Relaxed structures from a DFT study of the etch step *IrO2 + *O → IrO3(g) (the Ir is an adatom, and takes O from the terrace) on Ir(111) with 1.0 O per nm² on its terrace

They can include metastable forms and reference structures, such as a clean host or a free molecule. Learned potentials proposed many of the starting structures, and made any amorphous part.

A slab (Ir65O3), relaxed in r2SCAN+rVV10 with the first 32 atoms held:
68
Lattice="10.8437 0 0 -5.4218 9.3909 0 0 0 22.5" pbc="T T F"
Ir 0 1.565 6
Ir 2.711 1.565 6
Ir 5.422 1.565 6
Ir 8.133 1.565 6
Ir -1.355 3.913 6
Ir 1.355 3.913 6
Ir 4.066 3.913 6
Ir 6.777 3.913 6
Ir -2.711 6.261 6
Ir 0 6.261 6
Ir 2.711 6.261 6
Ir 5.422 6.261 6
Ir -4.066 8.608 6
Ir -1.355 8.608 6
Ir 1.355 8.608 6
Ir 4.066 8.608 6
Ir 1.355 0.783 8.213
Ir 4.066 0.783 8.213
Ir 6.777 0.783 8.213
Ir 9.488 0.783 8.213
Ir 0 3.13 8.213
Ir 2.711 3.13 8.213
Ir 5.422 3.13 8.213
Ir 8.133 3.13 8.213
Ir -1.356 5.478 8.213
Ir 1.355 5.478 8.213
Ir 4.066 5.478 8.213
Ir 6.777 5.478 8.213
Ir -2.711 7.826 8.213
Ir 0 7.826 8.213
Ir 2.711 7.826 8.213
Ir 5.422 7.826 8.213
Ir 2.71 0.014 10.392
Ir 6.775 2.346 10.382
Ir -1.36 2.365 10.402
Ir 1.356 2.353 10.393
Ir 4.061 2.353 10.391
Ir 0.013 4.689 10.402
Ir 2.709 4.695 10.399
Ir 5.404 4.69 10.405
Ir 8.13 4.695 10.377
Ir -4.057 7.031 10.399
Ir -1.353 7.039 10.373
Ir 1.354 7.025 10.435
Ir 4.046 7.037 10.414
Ir 0 9.387 10.387
Ir 2.711 9.387 10.385
Ir 5.416 9.388 10.388
Ir 2.702 1.53 12.57
Ir 5.439 1.548 12.569
Ir -0.013 1.556 12.562
Ir 8.136 1.569 12.563
Ir -1.37 3.883 12.627
Ir 1.325 3.867 12.616
Ir 4.138 3.885 12.63
Ir 6.748 3.881 12.56
Ir -2.732 6.271 12.633
Ir -0.015 6.287 12.61
Ir 5.458 6.272 12.554
Ir -4.061 8.595 12.56
Ir 1.346 8.618 12.561
Ir 4.074 8.624 12.563
Ir -1.354 8.652 12.565
Ir 2.714 6.313 12.664
O -1.368 5.476 13.91
Ir 2.719 4.206 14.653
O 2.733 6.037 14.659
O 2.708 3.04 15.886

A slab (Ir65O3), relaxed in r2SCAN+rVV10 with the first 32 atoms held:
68
Lattice="10.8437 0 0 -5.4218 9.3909 0 0 0 22.5" pbc="T T F"
Ir 0 1.565 6
Ir 2.711 1.565 6
Ir 5.422 1.565 6
Ir 8.133 1.565 6
Ir -1.355 3.913 6
Ir 1.355 3.913 6
Ir 4.066 3.913 6
Ir 6.777 3.913 6
Ir -2.711 6.261 6
Ir 0 6.261 6
Ir 2.711 6.261 6
Ir 5.422 6.261 6
Ir -4.066 8.608 6
Ir -1.355 8.608 6
Ir 1.355 8.608 6
Ir 4.066 8.608 6
Ir 1.355 0.783 8.213
Ir 4.066 0.783 8.213
Ir 6.777 0.783 8.213
Ir 9.488 0.783 8.213
Ir 0 3.13 8.213
Ir 2.711 3.13 8.213
Ir 5.422 3.13 8.213
Ir 8.133 3.13 8.213
Ir -1.356 5.478 8.213
Ir 1.355 5.478 8.213
Ir 4.066 5.478 8.213
Ir 6.777 5.478 8.213
Ir -2.711 7.826 8.213
Ir 0 7.826 8.213
Ir 2.711 7.826 8.213
Ir 5.422 7.826 8.213
Ir 2.71 0.007 10.381
Ir 5.42 0.002 10.386
Ir 8.132 0.001 10.381
Ir 10.839 0.001 10.384
Ir -1.362 2.368 10.4
Ir 1.355 2.368 10.401
Ir 4.063 2.368 10.412
Ir 6.774 2.351 10.384
Ir 0.002 4.698 10.39
Ir 2.709 4.695 10.401
Ir 5.405 4.687 10.416
Ir 8.129 4.698 10.379
Ir -4.059 7.031 10.397
Ir -1.349 7.037 10.382
Ir 1.34 7.029 10.414
Ir 4.048 7.036 10.402
Ir 2.695 1.532 12.555
Ir -0.01 1.566 12.558
Ir 5.44 1.552 12.564
Ir 8.138 1.568 12.562
Ir 1.331 3.843 12.63
Ir -1.372 3.881 12.641
Ir 6.756 3.88 12.561
Ir -2.742 6.282 12.63
Ir -0.008 6.297 12.641
Ir 2.726 6.348 12.623
Ir 5.453 6.285 12.554
Ir -4.064 8.602 12.556
Ir 1.344 8.621 12.564
Ir 4.072 8.619 12.56
Ir -1.359 8.661 12.564
Ir 4.107 3.891 12.667
O -1.39 5.48 13.903
Ir 2.292 4.951 14.649
O 3.867 4.011 14.656
O 1.298 5.55 15.885

A slab (Ir65O3), relaxed in r2SCAN+rVV10 with the first 32 atoms held:
68
Lattice="10.8437 0 0 -5.4218 9.3909 0 0 0 22.5" pbc="T T F"
Ir 0 1.565 6
Ir 2.711 1.565 6
Ir 5.422 1.565 6
Ir 8.133 1.565 6
Ir -1.355 3.913 6
Ir 1.355 3.913 6
Ir 4.066 3.913 6
Ir 6.777 3.913 6
Ir -2.711 6.261 6
Ir 0 6.261 6
Ir 2.711 6.261 6
Ir 5.422 6.261 6
Ir -4.066 8.608 6
Ir -1.355 8.608 6
Ir 1.355 8.608 6
Ir 4.066 8.608 6
Ir 1.355 0.783 8.213
Ir 4.066 0.783 8.213
Ir 6.777 0.783 8.213
Ir 9.488 0.783 8.213
Ir 0 3.13 8.213
Ir 2.711 3.13 8.213
Ir 5.422 3.13 8.213
Ir 8.133 3.13 8.213
Ir -1.356 5.478 8.213
Ir 1.355 5.478 8.213
Ir 4.066 5.478 8.213
Ir 6.777 5.478 8.213
Ir -2.711 7.826 8.213
Ir 0 7.826 8.213
Ir 2.711 7.826 8.213
Ir 5.422 7.826 8.213
Ir 2.71 0.011 10.359
Ir -1.353 2.342 10.373
Ir 1.365 2.346 10.408
Ir 4.052 2.348 10.408
Ir 6.769 2.341 10.373
Ir -2.713 4.699 10.374
Ir 0.015 4.69 10.403
Ir 2.71 4.696 10.397
Ir 5.403 4.691 10.404
Ir 1.37 7.033 10.412
Ir 4.046 7.034 10.41
Ir 6.772 7.05 10.39
Ir -1.357 7.05 10.391
Ir -5.415 9.385 10.4
Ir -0.011 9.386 10.399
Ir 2.709 9.388 10.385
Ir -0.051 1.57 12.564
Ir 2.711 1.55 12.631
Ir 5.474 1.572 12.564
Ir 8.134 1.566 12.561
Ir -1.365 3.908 12.558
Ir 1.277 3.884 12.622
Ir 4.144 3.885 12.623
Ir 6.788 3.907 12.557
Ir -2.71 6.211 12.556
Ir -0.027 6.273 12.554
Ir 5.45 6.272 12.556
Ir -4.091 8.585 12.642
Ir -1.333 8.587 12.642
Ir 1.347 8.618 12.559
Ir 4.073 8.62 12.562
Ir 2.71 6.306 12.672
O -2.716 9.356 13.914
Ir 2.71 4.181 14.647
O 2.707 6.017 14.65
O 2.71 3.022 15.887

A slab (Ir65O3, net moment 0.5 μB), relaxed in r2SCAN+rVV10 with the first 32 atoms held:
68
Lattice="10.8437 0 0 -5.4218 9.3909 0 0 0 22.5" pbc="T T F"
Ir 0 1.565 6
Ir 2.711 1.565 6
Ir 5.422 1.565 6
Ir 8.133 1.565 6
Ir -1.355 3.913 6
Ir 1.355 3.913 6
Ir 4.066 3.913 6
Ir 6.777 3.913 6
Ir -2.711 6.261 6
Ir 0 6.261 6
Ir 2.711 6.261 6
Ir 5.422 6.261 6
Ir -4.066 8.608 6
Ir -1.355 8.608 6
Ir 1.355 8.608 6
Ir 4.066 8.608 6
Ir 1.355 0.783 8.213
Ir 4.066 0.783 8.213
Ir 6.777 0.783 8.213
Ir 9.488 0.783 8.213
Ir 0 3.13 8.213
Ir 2.711 3.13 8.213
Ir 5.422 3.13 8.213
Ir 8.133 3.13 8.213
Ir -1.356 5.478 8.213
Ir 1.355 5.478 8.213
Ir 4.066 5.478 8.213
Ir 6.777 5.478 8.213
Ir -2.711 7.826 8.213
Ir 0 7.826 8.213
Ir 2.711 7.826 8.213
Ir 5.422 7.826 8.213
Ir 2.71 0.014 10.392
Ir 6.775 2.346 10.382
Ir -1.36 2.365 10.402
Ir 1.355 2.354 10.394
Ir 4.061 2.354 10.392
Ir 0.012 4.689 10.401
Ir 2.71 4.696 10.399
Ir 5.405 4.691 10.403
Ir 8.13 4.696 10.378
Ir -4.057 7.031 10.399
Ir -1.353 7.039 10.373
Ir 1.354 7.025 10.436
Ir 4.046 7.038 10.415
Ir -0.001 9.388 10.387
Ir 2.711 9.387 10.385
Ir 5.415 9.389 10.388
Ir 2.702 1.53 12.571
Ir 5.438 1.548 12.568
Ir -0.013 1.557 12.562
Ir 8.135 1.569 12.563
Ir -1.368 3.883 12.627
Ir 1.331 3.867 12.612
Ir 4.133 3.886 12.626
Ir 6.746 3.882 12.56
Ir -2.732 6.271 12.633
Ir -0.015 6.287 12.611
Ir 5.459 6.272 12.554
Ir -4.061 8.595 12.561
Ir 1.345 8.618 12.561
Ir 4.075 8.625 12.563
Ir -1.354 8.651 12.565
Ir 2.714 6.312 12.661
O -1.368 5.475 13.91
Ir 2.718 4.227 14.657
O 2.733 6.056 14.673
O 2.703 3.055 15.889

A molecule (IrO3, net moment 1 μB), relaxed in r2SCAN+rVV10:
4
IrO3
Ir -0.009 -0.043 0.056
O -0.464 -1.125 1.265
O 1.429 0.889 0.023
O -0.956 0.279 -1.344

A molecule (IrO3, net moment 1 μB), relaxed in r2SCAN+rVV10:
4
IrO3
Ir -0.038 -0.067 0.001
O 1.519 -0.761 0.01
O 0.062 1.658 -0.028
O -1.542 -0.829 0.018

A slab (Ir65O3), relaxed in r2SCAN+rVV10 with the first 32 atoms held:
68
Lattice="10.8437 0 0 -5.4218 9.3909 0 0 0 22.5" pbc="T T F"
Ir 0 1.565 6
Ir 2.711 1.565 6
Ir 5.422 1.565 6
Ir 8.133 1.565 6
Ir -1.355 3.913 6
Ir 1.355 3.913 6
Ir 4.066 3.913 6
Ir 6.777 3.913 6
Ir -2.711 6.261 6
Ir 0 6.261 6
Ir 2.711 6.261 6
Ir 5.422 6.261 6
Ir -4.066 8.608 6
Ir -1.355 8.608 6
Ir 1.355 8.608 6
Ir 4.066 8.608 6
Ir 1.355 0.783 8.213
Ir 4.066 0.783 8.213
Ir 6.777 0.783 8.213
Ir 9.488 0.783 8.213
Ir 0 3.13 8.213
Ir 2.711 3.13 8.213
Ir 5.422 3.13 8.213
Ir 8.133 3.13 8.213
Ir -1.356 5.478 8.213
Ir 1.355 5.478 8.213
Ir 4.066 5.478 8.213
Ir 6.777 5.478 8.213
Ir -2.711 7.826 8.213
Ir 0 7.826 8.213
Ir 2.711 7.826 8.213
Ir 5.422 7.826 8.213
Ir 2.708 0.002 10.372
Ir 10.84 0.002 10.372
Ir 6.775 2.349 10.38
Ir -1.355 2.355 10.383
Ir 1.352 2.376 10.416
Ir 4.062 2.354 10.383
Ir -2.706 4.696 10.383
Ir 0.017 4.707 10.448
Ir 2.691 4.707 10.447
Ir 5.413 4.696 10.382
Ir -1.335 7.031 10.414
Ir 1.354 7.022 10.449
Ir 4.041 7.032 10.416
Ir 6.774 7.045 10.371
Ir 0.002 9.387 10.383
Ir 2.704 9.387 10.383
Ir -0.021 1.531 12.554
Ir 2.733 1.531 12.554
Ir 5.427 1.567 12.564
Ir 8.128 1.567 12.565
Ir -1.399 3.887 12.559
Ir 4.112 3.886 12.56
Ir 6.778 3.907 12.564
Ir -2.75 6.261 12.553
Ir 5.462 6.259 12.553
Ir -4.065 8.608 12.553
Ir -1.376 8.641 12.554
Ir 4.085 8.643 12.554
Ir 1.356 8.659 12.559
Ir 1.355 3.797 12.664
Ir -0.099 6.318 12.658
Ir 2.811 6.319 12.663
O 1.349 3.673 14.727
O -0.195 6.379 14.723
O 2.913 6.385 14.727
Ir 1.361 5.474 14.816

A slab (Ir65O3), relaxed in r2SCAN+rVV10 with the first 32 atoms held:
68
Lattice="10.8437 0 0 -5.4218 9.3909 0 0 0 22.5" pbc="T T F"
Ir 0 1.565 6
Ir 2.711 1.565 6
Ir 5.422 1.565 6
Ir 8.133 1.565 6
Ir -1.355 3.913 6
Ir 1.355 3.913 6
Ir 4.066 3.913 6
Ir 6.777 3.913 6
Ir -2.711 6.261 6
Ir 0 6.261 6
Ir 2.711 6.261 6
Ir 5.422 6.261 6
Ir -4.066 8.608 6
Ir -1.355 8.608 6
Ir 1.355 8.608 6
Ir 4.066 8.608 6
Ir 1.355 0.783 8.213
Ir 4.066 0.783 8.213
Ir 6.777 0.783 8.213
Ir 9.488 0.783 8.213
Ir 0 3.13 8.213
Ir 2.711 3.13 8.213
Ir 5.422 3.13 8.213
Ir 8.133 3.13 8.213
Ir -1.356 5.478 8.213
Ir 1.355 5.478 8.213
Ir 4.066 5.478 8.213
Ir 6.777 5.478 8.213
Ir -2.711 7.826 8.213
Ir 0 7.826 8.213
Ir 2.711 7.826 8.213
Ir 5.422 7.826 8.213
Ir 2.708 0.006 10.376
Ir 5.418 0.002 10.376
Ir 8.129 0 10.382
Ir 10.841 0.001 10.377
Ir 6.773 2.35 10.38
Ir -1.357 2.351 10.382
Ir 1.358 2.368 10.41
Ir 4.059 2.367 10.409
Ir 0.017 4.691 10.409
Ir 5.4 4.692 10.41
Ir 8.129 4.698 10.376
Ir -1.354 7.042 10.376
Ir 1.367 7.031 10.409
Ir 4.05 7.031 10.41
Ir 6.77 7.043 10.376
Ir 2.709 4.696 10.477
Ir -0.02 1.534 12.555
Ir 2.71 1.525 12.553
Ir 5.441 1.535 12.555
Ir 8.132 1.565 12.562
Ir -1.393 3.913 12.553
Ir 6.812 3.911 12.554
Ir -2.711 6.267 12.562
Ir -0.036 6.281 12.553
Ir 5.456 6.282 12.553
Ir -4.06 8.604 12.562
Ir -1.361 8.605 12.562
Ir 1.336 8.64 12.553
Ir 4.084 8.64 12.555
Ir 1.267 3.86 12.671
Ir 4.154 3.862 12.67
Ir 2.712 6.364 12.668
O 1.143 3.789 14.729
O 4.26 3.797 14.732
O 2.705 6.492 14.726
Ir 2.7 4.692 14.866

A slab (Ir65O3), relaxed in r2SCAN+rVV10 with the first 32 atoms held:
68
Lattice="10.8437 0 0 -5.4218 9.3909 0 0 0 22.5" pbc="T T F"
Ir 0 1.565 6
Ir 2.711 1.565 6
Ir 5.422 1.565 6
Ir 8.133 1.565 6
Ir -1.355 3.913 6
Ir 1.355 3.913 6
Ir 4.066 3.913 6
Ir 6.777 3.913 6
Ir -2.711 6.261 6
Ir 0 6.261 6
Ir 2.711 6.261 6
Ir 5.422 6.261 6
Ir -4.066 8.608 6
Ir -1.355 8.608 6
Ir 1.355 8.608 6
Ir 4.066 8.608 6
Ir 1.355 0.783 8.213
Ir 4.066 0.783 8.213
Ir 6.777 0.783 8.213
Ir 9.488 0.783 8.213
Ir 0 3.13 8.213
Ir 2.711 3.13 8.213
Ir 5.422 3.13 8.213
Ir 8.133 3.13 8.213
Ir -1.356 5.478 8.213
Ir 1.355 5.478 8.213
Ir 4.066 5.478 8.213
Ir 6.777 5.478 8.213
Ir -2.711 7.826 8.213
Ir 0 7.826 8.213
Ir 2.711 7.826 8.213
Ir 5.422 7.826 8.213
Ir 2.706 0.024 10.418
Ir 8.127 0 10.38
Ir 10.842 0.001 10.387
Ir 4.047 2.343 10.392
Ir 6.777 2.348 10.379
Ir -1.358 2.353 10.38
Ir 1.355 2.356 10.388
Ir -2.706 4.701 10.38
Ir 0.024 4.687 10.426
Ir 2.711 4.695 10.408
Ir 5.417 4.715 10.392
Ir -1.357 7.044 10.395
Ir 1.375 7.026 10.426
Ir 4.059 7.039 10.388
Ir 6.754 7.036 10.418
Ir -0.003 9.384 10.38
Ir -0.047 1.547 12.545
Ir 4.227 3.82 12.534
Ir 4.059 8.658 12.545
Ir 5.448 1.524 12.564
Ir 8.118 1.573 12.565
Ir -1.366 3.922 12.566
Ir 6.826 3.91 12.564
Ir -2.729 6.257 12.569
Ir -0.016 6.27 12.57
Ir -4.064 8.607 12.572
Ir -1.362 8.625 12.569
Ir 1.342 8.613 12.566
Ir 2.692 1.557 12.656
Ir 1.28 3.88 12.677
Ir 2.702 6.342 12.677
Ir 5.419 6.281 12.656
O 2.026 2.787 14.247
O 4.021 6.242 14.247
Ir 3.081 4.481 14.541
O 3.509 4.235 16.189
